Relaxed structures from a DFT study of interstitial Ni at the Si core of the basal 90° Shockley partial in SiC (P63mc)

They can include metastable forms and reference structures, such as a clean host or a free molecule. Learned potentials proposed many of the starting structures, and made any amorphous part.

The defect in the dipole's cell (C448NiSi448), relaxed in r2SCAN:
897
Lattice="19.5527 -20.1928 -1.5565 17.7566 20.1928 1.5522 0 0 12.3107" pbc="T T T"
Si 8.976 -2.385 -0.184
C 8.891 -5.502 -0.063
C 17.584 -17.968 -0.011
Si 19.375 -17.343 -0.007
C 19.456 -15.45 -0.009
Si 15.939 -14.797 -0.009
Si 21.245 -14.823 -0.01
C 15.969 -12.908 -0.01
C 21.284 -12.921 -0.012
Si 14.206 -12.275 -0.012
Si 19.512 -12.288 -0.011
Si 24.853 -12.308 -0.019
C 14.204 -10.402 -0.013
C 19.521 -10.397 -0.011
C 24.866 -10.397 -0.014
Si 12.429 -9.788 -0.015
Si 17.742 -9.767 -0.011
Si 23.085 -9.754 -0.011
Si 28.433 -9.76 -0.016
C 12.412 -7.915 -0.02
C 17.72 -7.875 -0.01
C 23.078 -7.844 -0.008
C 28.444 -7.83 -0.011
Si 8.884 -7.351 -0.036
Si 14.172 -7.282 -0.012
Si 19.49 -7.241 -0.008
Si 24.86 -7.196 -0.007
Si 30.238 -7.21 -0.016
C 14.13 -5.406 -0.008
C 19.435 -5.352 -0.005
C 24.834 -5.286 -0.001
C 30.269 -5.293 -0.018
Si 10.646 -4.886 -0.019
Si 5.411 -4.811 -0.021
Si 15.875 -4.748 -0.005
Si 21.2 -4.706 -0.005
Si 32.096 -4.707 -0.008
Si 26.622 -4.61 0.024
C 10.654 -3.055 -0.008
C 5.494 -2.925 -0.018
C 15.773 -2.858 0.004
C 21.079 -2.813 -0.004
C 32.193 -2.809 -0.009
Si 13.989 -2.254 0.005
Si 3.795 -2.238 0.012
Si 19.261 -2.198 0
Si 24.645 -2.111 0.01
Si 30.414 -2.145 -0.006
C 13.782 -0.366 0.03
C 19.038 -0.314 0.008
C 30.767 -0.27 -0.001
C 36.02 -0.307 -0.002
C 26.577 -2.67 0.071
C 4.059 -0.345 0.073
Si 5.935 0.244 0.124
Si 11.99 0.229 0.072
Si 27.171 0.521 0.431
Si 9.406 0.205 1.203
C 8.074 -3.026 1.363
Si 25.064 0.529 1.428
C 8.967 2.096 1.414
C 20.236 -17.981 1.536
C 22.121 -15.466 1.53
C 16.808 -15.434 1.528
Si 18.586 -14.809 1.528
Si 23.921 -14.85 1.523
C 13.325 -12.882 1.527
C 18.624 -12.913 1.528
C 23.954 -12.938 1.522
Si 16.857 -12.282 1.527
Si 22.179 -12.294 1.526
C 11.549 -10.407 1.524
C 16.86 -10.399 1.527
C 22.191 -10.394 1.528
C 27.54 -10.408 1.523
Si 9.773 -9.802 1.521
Si 15.085 -9.776 1.526
Si 20.409 -9.762 1.529
Si 25.761 -9.753 1.526
C 9.766 -7.939 1.51
C 15.063 -7.894 1.526
C 20.392 -7.862 1.531
C 25.764 -7.832 1.53
Si 11.53 -7.323 1.525
Si 16.825 -7.257 1.529
Si 22.168 -7.224 1.531
Si 27.55 -7.186 1.532
C 6.258 -5.455 1.516
C 11.51 -5.463 1.529
C 16.772 -5.372 1.533
C 22.12 -5.33 1.533
C 27.561 -5.266 1.541
Si 8.031 -4.875 1.457
Si 13.243 -4.786 1.53
Si 18.527 -4.726 1.535
Si 23.894 -4.673 1.534
Si 29.39 -4.663 1.536
C 2.895 -2.872 1.543
C 13.167 -2.896 1.543
C 18.409 -2.834 1.54
C 23.778 -2.778 1.535
C 29.468 -2.766 1.54
Si 6.375 -2.357 1.527
Si 11.397 -2.31 1.527
Si 16.608 -2.217 1.545
Si 21.937 -2.174 1.536
Si 33.138 -2.186 1.537
C 21.69 -0.292 1.534
C 33.403 -0.292 1.53
Si 19.889 0.326 1.543
Si 35.189 0.331 1.539
Si 29.96 0.383 1.537
C 19.719 2.22 1.543
Si 5.184 2.798 1.546
Si 10.752 2.758 1.516
Si 16.151 2.821 1.548
Si 21.463 2.863 1.541
Si 31.864 2.891 1.549
C 5.249 4.698 1.536
C 10.687 4.66 1.532
C 16.065 4.712 1.543
C 21.392 4.749 1.543
C 31.92 4.776 1.543
Si 7.057 5.309 1.509
Si 12.468 5.315 1.54
Si 17.836 5.354 1.543
Si 23.141 5.405 1.547
C 7.078 7.231 1.527
C 12.443 7.226 1.541
C 17.797 7.25 1.543
C 23.115 7.285 1.543
C 28.423 7.327 1.54
Si 10.654 7.854 1.538
Si 16.012 7.868 1.543
Si 21.339 7.887 1.542
Si 26.647 7.924 1.544
C 10.658 9.772 1.542
C 16.007 9.763 1.544
C 21.328 9.766 1.541
C 26.643 9.782 1.536
Si 14.23 10.399 1.544
Si 19.558 10.395 1.543
Si 24.866 10.387 1.538
C 14.254 12.305 1.548
C 19.573 12.286 1.545
C 24.866 12.253 1.534
Si 16.043 12.925 1.547
Si 21.348 12.899 1.542
C 21.392 14.781 1.543
Si 27.67 -2.095 1.596
C 11.154 -0.421 1.593
C 1.352 -0.318 1.554
C 16.385 -0.332 1.564
Si 3.158 0.303 1.57
Si 14.567 0.284 1.586
C 3.356 2.194 1.553
C 14.379 2.178 1.552
C 30.088 2.281 1.562
C 24.896 2.385 1.552
Si 26.636 3.003 1.603
C 26.655 4.857 1.568
Si 28.416 5.466 1.55
C 16.102 14.819 1.55
Si 17.898 15.447 1.551
C 18.013 17.343 1.557
Si 16.266 17.989 1.556
C 28.199 -0.244 1.735
C 6.747 -0.521 1.76
C 8.279 -0.526 2.473
Si 8.81 -2.356 2.907
Si 8.883 -7.337 3.044
C 8.88 -5.478 3.02
Si 10.619 -4.83 3.05
Si 24.677 -2.116 3.048
C 24.384 -0.237 3.018
C 30.837 -0.249 3.036
Si 7.942 2.72 2.973
C 7.954 4.643 3.027
C 17.58 -17.966 3.069
Si 19.371 -17.341 3.072
C 19.454 -15.449 3.069
Si 15.951 -14.782 3.067
Si 21.242 -14.822 3.068
C 15.978 -12.898 3.067
C 21.282 -12.921 3.066
Si 14.21 -12.275 3.067
Si 19.512 -12.288 3.067
Si 24.855 -12.311 3.059
C 14.207 -10.403 3.066
C 19.52 -10.397 3.068
C 24.867 -10.399 3.064
Si 12.432 -9.792 3.063
Si 17.742 -9.767 3.067
Si 23.085 -9.756 3.067
Si 28.433 -9.76 3.064
C 12.419 -7.925 3.059
C 17.72 -7.875 3.069
C 23.077 -7.845 3.069
C 28.444 -7.83 3.072
Si 14.174 -7.283 3.063
Si 19.49 -7.241 3.07
Si 24.86 -7.198 3.069
Si 30.238 -7.208 3.077
C 14.133 -5.407 3.065
C 19.435 -5.353 3.073
C 24.833 -5.289 3.069
C 30.269 -5.292 3.086
Si 5.412 -4.817 3.065
Si 15.874 -4.747 3.072
Si 21.2 -4.706 3.073
Si 32.094 -4.702 3.077
Si 26.623 -4.621 3.069
C 5.5 -2.939 3.074
C 10.576 -2.936 3.057
C 15.768 -2.854 3.081
C 21.08 -2.814 3.075
C 32.195 -2.806 3.083
C 26.573 -2.692 3.062
Si 3.79 -2.248 3.082
Si 13.979 -2.248 3.087
Si 19.264 -2.199 3.078
Si 30.424 -2.113 3.079
C 13.695 -0.366 3.142
C 3.976 -0.349 3.113
C 19.046 -0.315 3.079
C 36.022 -0.306 3.086
Si 5.769 0.241 3.148
Si 0.517 0.32 3.099
Si 17.245 0.31 3.09
Si 22.543 0.357 3.059
Si 32.581 0.356 3.067
C 6.069 2.132 3.069
C 11.66 2.12 3.087
C 17.067 2.204 3.084
C 22.345 2.246 3.083
C 32.718 2.252 3.079
C 27.526 2.38 3.128
Si 2.491 2.831 3.095
Si 13.451 2.782 3.091
Si 18.822 2.841 3.081
Si 24.059 2.928 3.103
Si 34.492 2.869 3.079
Si 29.274 3 3.094
C 13.375 4.681 3.081
C 18.738 4.729 3.081
C 24.024 4.803 3.096
C 29.298 4.853 3.078
Si 9.758 5.28 3.066
Si 15.155 5.334 3.083
Si 20.497 5.372 3.082
Si 31.069 5.437 3.082
Si 25.772 5.458 3.099
C 9.758 7.208 3.076
C 15.121 7.238 3.082
C 20.461 7.262 3.081
C 25.765 7.322 3.084
Si 7.978 7.864 3.07
Si 13.333 7.859 3.082
Si 18.682 7.877 3.081
Si 23.988 7.908 3.082
Si 29.309 7.923 3.08
C 13.333 9.765 3.084
C 18.672 9.764 3.082
C 23.981 9.774 3.078
Si 11.554 10.417 3.082
Si 16.899 10.396 3.083
Si 22.209 10.392 3.08
C 11.572 12.34 3.086
C 16.921 12.295 3.086
C 22.217 12.272 3.08
Si 13.371 12.944 3.087
Si 18.702 12.916 3.085
Si 23.991 12.87 3.073
C 13.421 14.842 3.09
C 18.758 14.806 3.088
Si 20.543 15.427 3.085
Si 15.232 15.46 3.09
C 15.345 17.357 3.094
Si 18.919 17.978 3.097
Si 11.819 0.22 3.189
Si 27.89 0.564 3.418
Si 8.341 0.215 4.295
C 8.06 -3.006 4.497
Si 29.975 0.54 4.49
C 8.796 2.082 4.504
C 20.231 -17.979 4.611
Si 22.039 -17.359 4.613
C 22.119 -15.464 4.606
C 16.805 -15.436 4.607
Si 18.585 -14.81 4.608
Si 23.92 -14.848 4.598
C 13.324 -12.886 4.606
C 18.623 -12.914 4.607
C 23.953 -12.938 4.598
Si 16.857 -12.282 4.607
Si 22.178 -12.295 4.604
C 11.55 -10.407 4.601
C 16.859 -10.399 4.607
C 22.191 -10.395 4.606
C 27.539 -10.409 4.6
Si 9.773 -9.804 4.595
Si 15.085 -9.774 4.605
Si 20.409 -9.761 4.607
Si 25.761 -9.753 4.604
C 9.766 -7.942 4.583
C 15.062 -7.891 4.604
C 20.393 -7.861 4.608
C 25.762 -7.83 4.608
Si 11.529 -7.321 4.589
Si 16.824 -7.256 4.608
Si 22.171 -7.222 4.609
Si 27.546 -7.178 4.611
C 6.259 -5.461 4.597
C 11.508 -5.457 4.582
C 16.772 -5.372 4.611
C 22.126 -5.326 4.61
C 27.538 -5.245 4.62
Si 8.023 -4.866 4.556
Si 13.249 -4.798 4.604
Si 18.526 -4.727 4.612
Si 23.904 -4.667 4.609
Si 29.342 -4.605 4.61
C 2.897 -2.866 4.623
C 13.182 -2.918 4.615
C 18.409 -2.835 4.615
C 23.81 -2.767 4.603
C 29.346 -2.629 4.606
Si 11.416 -2.363 4.627
Si 6.379 -2.298 4.61
Si 16.61 -2.218 4.619
Si 21.952 -2.17 4.61
Si 33.14 -2.178 4.614
C 1.368 -0.318 4.647
C 16.401 -0.332 4.625
C 21.698 -0.291 4.597
C 33.38 -0.286 4.616
Si 14.593 0.286 4.642
Si 19.894 0.326 4.612
Si 35.173 0.334 4.623
Si 25.106 0.383 4.621
C 3.369 2.189 4.637
C 14.395 2.18 4.624
C 19.715 2.219 4.62
C 24.955 2.287 4.627
C 30.149 2.394 4.615
Si 10.682 2.685 4.6
Si 5.204 2.783 4.63
Si 16.158 2.823 4.622
Si 21.458 2.861 4.622
Si 31.897 2.936 4.618
Si 26.661 2.99 4.649
C 10.654 4.62 4.611
C 5.256 4.688 4.617
C 16.069 4.713 4.62
C 21.388 4.749 4.62
C 26.656 4.849 4.632
C 31.943 4.809 4.618
Si 7.064 5.296 4.589
Si 12.451 5.295 4.617
Si 17.838 5.355 4.62
Si 23.134 5.416 4.624
Si 28.421 5.455 4.625
C 7.08 7.223 4.605
C 12.435 7.215 4.619
C 17.798 7.251 4.62
C 23.111 7.293 4.62
C 28.424 7.322 4.62
Si 10.652 7.854 4.615
Si 16.013 7.868 4.62
Si 21.336 7.89 4.62
Si 26.648 7.924 4.619
C 10.658 9.772 4.619
C 16.008 9.763 4.622
C 21.326 9.768 4.619
C 26.644 9.782 4.612
Si 14.231 10.401 4.622
Si 19.556 10.396 4.621
Si 24.867 10.389 4.615
C 14.255 12.307 4.625
C 19.572 12.286 4.623
C 24.867 12.258 4.611
Si 16.044 12.926 4.625
Si 21.347 12.898 4.62
C 16.102 14.82 4.629
C 21.391 14.779 4.622
Si 17.898 15.448 4.628
C 18.014 17.346 4.636
Si 16.266 17.99 4.635
Si 27.379 -2.064 4.651
C 6.596 -0.402 4.689
C 26.882 -0.241 4.711
Si 3.186 0.298 4.671
C 11.024 -0.534 4.837
C 9.483 -0.554 5.514
Si 8.976 -2.385 5.971
C 17.576 -17.968 6.147
C 19.453 -15.451 6.148
Si 15.938 -14.797 6.144
Si 21.243 -14.824 6.146
C 15.97 -12.908 6.144
C 21.283 -12.922 6.144
Si 14.207 -12.274 6.143
Si 19.512 -12.289 6.145
Si 24.853 -12.308 6.137
C 14.205 -10.402 6.143
C 19.52 -10.397 6.145
C 24.866 -10.397 6.142
Si 12.43 -9.788 6.14
Si 17.742 -9.767 6.146
Si 23.084 -9.755 6.144
Si 28.433 -9.759 6.14
C 12.412 -7.915 6.136
C 17.72 -7.875 6.146
C 23.076 -7.845 6.147
C 28.443 -7.829 6.146
Si 8.884 -7.351 6.119
Si 14.172 -7.282 6.144
Si 19.49 -7.241 6.148
Si 24.858 -7.197 6.147
Si 30.236 -7.207 6.139
C 8.891 -5.502 6.092
C 14.13 -5.406 6.148
C 19.436 -5.352 6.15
C 30.264 -5.289 6.136
Si 10.646 -4.886 6.137
Si 5.411 -4.811 6.135
Si 21.201 -4.706 6.149
Si 32.086 -4.693 6.145
C 10.654 -3.055 6.147
C 5.495 -2.925 6.138
C 21.082 -2.813 6.147
C 32.173 -2.788 6.141
Si 30.386 -2.104 6.128
C 30.678 -0.215 6.091
Si 32.509 0.366 6.127
C 11.687 2.121 6.143
Si 7.953 2.724 6.092
C 7.957 4.646 6.127
Si 9.759 5.283 6.146
Si 7.978 7.864 6.147
Si 19.37 -17.344 6.15
C 24.83 -5.289 6.152
Si 15.875 -4.748 6.15
Si 26.618 -4.617 6.177
C 15.773 -2.858 6.158
C 26.563 -2.69 6.223
Si 13.989 -2.254 6.16
Si 3.795 -2.238 6.168
Si 19.264 -2.198 6.153
Si 24.637 -2.107 6.175
C 13.782 -0.366 6.184
C 4.06 -0.345 6.229
C 19.045 -0.314 6.155
C 24.265 -0.262 6.16
C 36.016 -0.306 6.158
Si 11.99 0.229 6.227
Si 0.505 0.321 6.173
Si 17.236 0.31 6.167
Si 22.512 0.343 6.156
C 6.1 2.141 6.185
C 17.062 2.203 6.164
C 22.342 2.242 6.155
C 32.705 2.254 6.156
C 27.521 2.397 6.181
Si 13.463 2.794 6.154
Si 18.82 2.839 6.16
Si 24.062 2.924 6.153
Si 34.485 2.866 6.16
Si 29.269 2.963 6.153
C 13.38 4.688 6.157
C 18.736 4.728 6.159
C 24.023 4.803 6.152
C 29.297 4.834 6.162
Si 15.158 5.337 6.157
Si 20.497 5.371 6.159
Si 31.065 5.431 6.157
Si 25.77 5.462 6.159
C 9.758 7.211 6.153
C 15.123 7.239 6.158
C 20.461 7.262 6.159
C 25.764 7.325 6.156
Si 13.334 7.858 6.157
Si 18.681 7.877 6.16
Si 23.988 7.91 6.157
Si 29.311 7.925 6.156
C 13.334 9.763 6.159
C 18.672 9.764 6.16
C 23.981 9.775 6.155
Si 11.556 10.413 6.16
Si 16.899 10.397 6.161
Si 22.209 10.392 6.157
C 11.577 12.33 6.164
C 16.921 12.295 6.164
C 22.217 12.272 6.158
Si 13.372 12.945 6.165
Si 18.702 12.917 6.163
Si 23.992 12.867 6.152
C 13.423 14.844 6.17
C 18.758 14.807 6.166
Si 20.543 15.43 6.164
Si 15.231 15.462 6.168
C 15.345 17.36 6.172
Si 18.921 17.979 6.178
Si 5.936 0.244 6.28
Si 27.185 0.566 6.372
Si 9.406 0.205 7.358
C 8.074 -3.027 7.519
Si 8.031 -4.875 7.613
C 8.967 2.096 7.569
C 20.233 -17.982 7.691
C 22.12 -15.466 7.686
C 16.801 -15.439 7.684
Si 23.92 -14.85 7.678
Si 18.582 -14.811 7.685
C 13.326 -12.886 7.683
C 18.621 -12.916 7.684
C 23.953 -12.938 7.678
Si 16.854 -12.286 7.683
Si 22.179 -12.295 7.682
C 11.55 -10.408 7.68
C 16.859 -10.402 7.684
C 22.191 -10.395 7.684
C 27.54 -10.407 7.678
Si 9.773 -9.804 7.676
Si 15.084 -9.777 7.682
Si 20.409 -9.762 7.685
Si 25.761 -9.752 7.681
C 9.765 -7.94 7.665
C 15.063 -7.894 7.681
C 20.391 -7.864 7.686
C 25.763 -7.83 7.686
Si 11.53 -7.323 7.681
Si 16.825 -7.257 7.685
Si 22.167 -7.225 7.686
Si 27.549 -7.184 7.69
C 6.259 -5.455 7.671
C 11.51 -5.463 7.685
C 16.772 -5.372 7.689
C 22.118 -5.333 7.689
C 27.557 -5.262 7.699
Si 13.243 -4.786 7.686
Si 18.527 -4.726 7.689
Si 23.891 -4.676 7.689
Si 29.385 -4.657 7.687
C 2.894 -2.871 7.698
C 13.168 -2.896 7.698
C 18.411 -2.834 7.693
C 23.77 -2.79 7.691
C 29.456 -2.759 7.686
Si 6.376 -2.357 7.683
Si 11.397 -2.31 7.682
Si 16.609 -2.217 7.699
Si 21.935 -2.172 7.691
Si 33.123 -2.183 7.685
Si 27.655 -2.09 7.712
C 11.155 -0.421 7.749
C 1.351 -0.318 7.71
C 16.387 -0.332 7.716
C 21.668 -0.295 7.688
C 33.358 -0.287 7.667
C 28.185 -0.243 7.711
Si 3.157 0.302 7.725
Si 14.568 0.284 7.74
Si 19.882 0.326 7.696
Si 35.165 0.333 7.688
Si 29.911 0.4 7.671
Si 25.169 0.527 7.683
C 3.355 2.194 7.708
C 14.379 2.178 7.707
C 19.717 2.22 7.698
C 30.084 2.286 7.692
C 24.912 2.389 7.699
Si 5.184 2.798 7.701
Si 10.752 2.758 7.672
Si 16.15 2.82 7.702
Si 21.463 2.86 7.695
Si 31.857 2.892 7.692
Si 26.635 3.043 7.696
C 5.249 4.698 7.692
C 10.687 4.66 7.687
C 16.065 4.712 7.698
C 21.391 4.748 7.698
C 31.92 4.777 7.697
C 26.655 4.886 7.701
Si 7.057 5.309 7.665
Si 12.468 5.315 7.696
Si 17.835 5.354 7.698
Si 23.141 5.405 7.698
Si 28.423 5.468 7.693
C 7.077 7.231 7.683
C 12.443 7.226 7.697
C 17.796 7.25 7.698
C 23.116 7.286 7.697
C 28.426 7.33 7.695
Si 10.654 7.854 7.694
Si 16.012 7.868 7.699
Si 21.339 7.888 7.697
Si 26.648 7.923 7.695
C 10.658 9.772 7.698
C 16.007 9.763 7.7
C 21.328 9.766 7.697
C 26.644 9.782 7.69
Si 14.23 10.399 7.7
Si 19.558 10.395 7.698
Si 24.866 10.387 7.693
C 14.254 12.306 7.703
C 19.573 12.286 7.7
C 24.866 12.254 7.689
Si 16.043 12.926 7.703
Si 21.348 12.899 7.697
C 16.101 14.821 7.706
C 21.392 14.781 7.699
Si 17.897 15.447 7.706
C 18.011 17.345 7.713
Si 16.264 17.991 7.711
C 6.748 -0.522 7.915
C 8.279 -0.526 8.628
Si 27.185 0.567 9.044
Si 8.81 -2.356 9.062
Si 7.942 2.72 9.128
C 17.574 -17.969 9.223
Si 19.368 -17.343 9.226
C 19.451 -15.451 9.224
Si 15.94 -14.796 9.224
Si 21.241 -14.823 9.223
C 15.97 -12.909 9.223
C 21.281 -12.921 9.221
Si 14.207 -12.278 9.223
Si 19.51 -12.289 9.223
Si 24.855 -12.31 9.214
C 14.206 -10.406 9.222
C 19.52 -10.398 9.223
C 24.868 -10.398 9.22
Si 12.432 -9.793 9.218
Si 17.741 -9.768 9.223
Si 23.086 -9.754 9.222
Si 28.433 -9.759 9.22
C 12.419 -7.926 9.214
C 17.719 -7.876 9.224
C 23.078 -7.844 9.225
C 28.443 -7.829 9.228
Si 8.883 -7.338 9.2
Si 14.174 -7.283 9.219
Si 19.489 -7.242 9.225
Si 24.861 -7.194 9.225
Si 30.237 -7.207 9.231
C 8.88 -5.478 9.175
C 14.133 -5.407 9.22
C 19.434 -5.353 9.228
C 24.835 -5.283 9.227
C 30.267 -5.29 9.24
Si 5.412 -4.817 9.22
Si 10.619 -4.83 9.205
Si 15.874 -4.746 9.228
Si 21.199 -4.707 9.228
Si 32.094 -4.705 9.231
Si 26.623 -4.602 9.226
C 5.5 -2.94 9.229
C 10.576 -2.936 9.212
C 15.769 -2.854 9.235
C 21.077 -2.816 9.231
C 32.189 -2.809 9.236
C 26.578 -2.653 9.221
Si 3.79 -2.248 9.237
Si 13.98 -2.247 9.242
Si 19.261 -2.198 9.233
Si 24.641 -2.113 9.211
Si 30.411 -2.14 9.225
C 19.036 -0.315 9.233
C 24.277 -0.271 9.194
C 30.78 -0.269 9.184
C 36.01 -0.306 9.233
Si 17.241 0.31 9.244
Si 22.505 0.341 9.224
Si 32.562 0.353 9.213
C 6.069 2.132 9.224
C 11.66 2.12 9.243
C 17.065 2.204 9.239
C 22.341 2.241 9.237
C 32.693 2.245 9.236
C 27.497 2.457 9.229
Si 2.49 2.831 9.25
Si 13.451 2.782 9.246
Si 18.82 2.842 9.235
Si 24.057 2.927 9.238
Si 34.48 2.866 9.237
Si 29.266 2.993 9.197
C 7.954 4.643 9.182
C 13.375 4.681 9.237
C 18.737 4.73 9.236
C 24.024 4.804 9.248
C 29.299 4.847 9.233
Si 9.758 5.28 9.221
Si 15.155 5.334 9.238
Si 20.497 5.372 9.236
Si 31.067 5.433 9.234
Si 25.77 5.464 9.24
C 9.758 7.209 9.231
C 15.121 7.238 9.238
C 20.461 7.262 9.236
C 25.764 7.325 9.238
Si 7.978 7.864 9.225
Si 13.333 7.859 9.237
Si 18.682 7.877 9.236
Si 23.988 7.909 9.236
Si 29.311 7.923 9.235
C 13.332 9.766 9.239
C 18.672 9.764 9.237
C 23.981 9.775 9.233
Si 11.554 10.418 9.237
Si 16.899 10.397 9.238
Si 22.209 10.392 9.235
C 11.571 12.342 9.241
C 16.921 12.295 9.24
C 22.217 12.272 9.235
Si 13.369 12.947 9.24
Si 18.702 12.916 9.24
Si 23.991 12.87 9.228
C 13.417 14.847 9.242
C 18.758 14.806 9.243
Si 20.543 15.427 9.241
Si 15.227 15.463 9.244
C 15.335 17.362 9.247
C 13.696 -0.366 9.297
C 3.977 -0.35 9.267
Si 5.769 0.241 9.303
Si 11.82 0.22 9.344
Si 0.512 0.319 9.251
Si 18.918 17.978 9.252
Si 8.341 0.214 10.45
C 9.766 -7.942 10.738
Si 11.529 -7.321 10.744
C 11.508 -5.457 10.738
Si 8.022 -4.867 10.711
C 8.06 -3.006 10.652
Si 25.115 0.391 10.723
Si 30.147 0.423 10.739
C 8.796 2.083 10.659
Si 7.064 5.296 10.744
C 20.233 -17.98 10.764
Si 22.04 -17.359 10.767
C 22.119 -15.464 10.76
C 16.802 -15.439 10.763
Si 18.583 -14.811 10.763
Si 23.92 -14.848 10.753
C 13.322 -12.891 10.761
C 18.621 -12.916 10.762
C 23.953 -12.937 10.753
Si 16.855 -12.285 10.762
Si 22.179 -12.294 10.759
C 11.55 -10.409 10.757
C 16.859 -10.402 10.761
C 22.191 -10.394 10.761
C 27.539 -10.409 10.755
Si 9.773 -9.805 10.751
Si 15.084 -9.775 10.76
Si 20.409 -9.761 10.762
Si 25.761 -9.751 10.759
C 15.062 -7.892 10.76
C 20.393 -7.862 10.764
C 25.763 -7.828 10.764
Si 16.824 -7.256 10.762
Si 22.17 -7.222 10.764
Si 27.545 -7.174 10.766
C 6.259 -5.461 10.753
C 16.771 -5.372 10.766
C 22.124 -5.328 10.767
C 27.539 -5.236 10.776
Si 13.249 -4.797 10.76
Si 18.526 -4.726 10.768
Si 23.902 -4.67 10.768
Si 29.347 -4.609 10.768
C 2.896 -2.866 10.778
C 13.182 -2.918 10.77
C 18.408 -2.834 10.772
C 23.8 -2.776 10.769
C 29.363 -2.634 10.772
Si 11.416 -2.363 10.783
Si 6.379 -2.298 10.765
Si 16.61 -2.217 10.775
Si 21.941 -2.17 10.766
Si 33.14 -2.189 10.767
Si 27.417 -2.039 10.814
C 6.596 -0.402 10.845
C 1.366 -0.319 10.799
C 16.399 -0.331 10.783
C 21.655 -0.294 10.76
C 33.373 -0.291 10.764
Si 3.185 0.298 10.824
Si 14.592 0.286 10.798
Si 19.872 0.326 10.771
Si 35.172 0.332 10.773
Ni 28.282 1.278 10.848
C 3.37 2.189 10.792
C 14.394 2.18 10.78
C 19.711 2.22 10.775
C 24.939 2.288 10.774
C 30.084 2.333 10.78
Si 10.682 2.685 10.755
Si 5.204 2.783 10.784
Si 16.158 2.824 10.778
Si 21.455 2.863 10.77
Si 31.868 2.904 10.778
Si 26.607 3.036 10.793
C 10.654 4.62 10.767
C 5.256 4.688 10.772
C 16.069 4.713 10.776
C 21.389 4.751 10.775
C 31.92 4.781 10.776
C 26.653 4.87 10.79
Si 12.451 5.295 10.773
Si 17.838 5.355 10.775
Si 23.135 5.417 10.776
Si 28.423 5.454 10.777
C 7.08 7.223 10.76
C 12.435 7.215 10.774
C 17.798 7.251 10.776
C 23.112 7.293 10.776
C 28.425 7.32 10.775
Si 10.652 7.855 10.77
Si 16.013 7.868 10.776
Si 21.337 7.89 10.775
Si 26.648 7.92 10.776
C 10.658 9.773 10.774
C 16.008 9.763 10.776
C 21.326 9.768 10.774
C 26.644 9.778 10.768
Si 14.231 10.401 10.776
Si 19.557 10.395 10.776
Si 24.867 10.388 10.77
C 14.254 12.307 10.778
C 19.572 12.286 10.778
C 24.868 12.257 10.766
Si 16.043 12.926 10.779
Si 21.347 12.898 10.775
C 16.101 14.821 10.781
C 21.391 14.779 10.777
Si 17.897 15.448 10.783
C 18.011 17.347 10.789
Si 16.262 17.99 10.787
C 11.024 -0.534 10.993
C 26.976 -0.201 10.952
C 9.483 -0.554 11.669
Si 7.953 2.724 12.247
C 24.251 -0.252 12.259
Si 0.508 0.321 12.325
Si 17.232 0.31 12.328
Si 22.488 0.349 12.285
Si 32.567 0.351 12.316
C 6.1 2.141 12.34
C 11.687 2.121 12.299
C 17.062 2.203 12.32
C 22.338 2.246 12.307
C 32.697 2.243 12.314
Si 13.463 2.794 12.31
Si 18.819 2.84 12.316
Si 24.054 2.932 12.308
Si 34.484 2.865 12.316
C 7.958 4.646 12.282
C 13.38 4.688 12.312
C 18.737 4.729 12.315
C 24.024 4.804 12.309
C 29.288 4.831 12.322
Si 9.759 5.283 12.301
Si 15.158 5.337 12.313
Si 20.497 5.372 12.314
Si 31.061 5.425 12.317
Si 25.772 5.456 12.333
C 9.758 7.211 12.308
C 15.123 7.239 12.314
C 20.461 7.262 12.314
C 25.765 7.319 12.319
Si 7.978 7.864 12.302
Si 13.334 7.858 12.312
Si 18.681 7.877 12.315
Si 23.989 7.908 12.315
Si 29.309 7.923 12.313
C 13.334 9.763 12.314
C 18.672 9.764 12.315
C 23.982 9.773 12.31
Si 11.556 10.413 12.314
Si 16.899 10.396 12.316
Si 22.21 10.391 12.313
C 11.577 12.33 12.318
C 16.921 12.295 12.318
C 22.218 12.271 12.313
Si 13.373 12.941 12.319
Si 18.702 12.917 12.317
Si 23.992 12.867 12.307
C 13.426 14.839 12.322
C 18.758 14.807 12.32
Si 20.543 15.429 12.319
Si 15.233 15.459 12.322
C 15.346 17.358 12.326
Si 18.92 17.978 12.332
C 27.469 2.41 12.385
Si 29.258 2.976 12.377
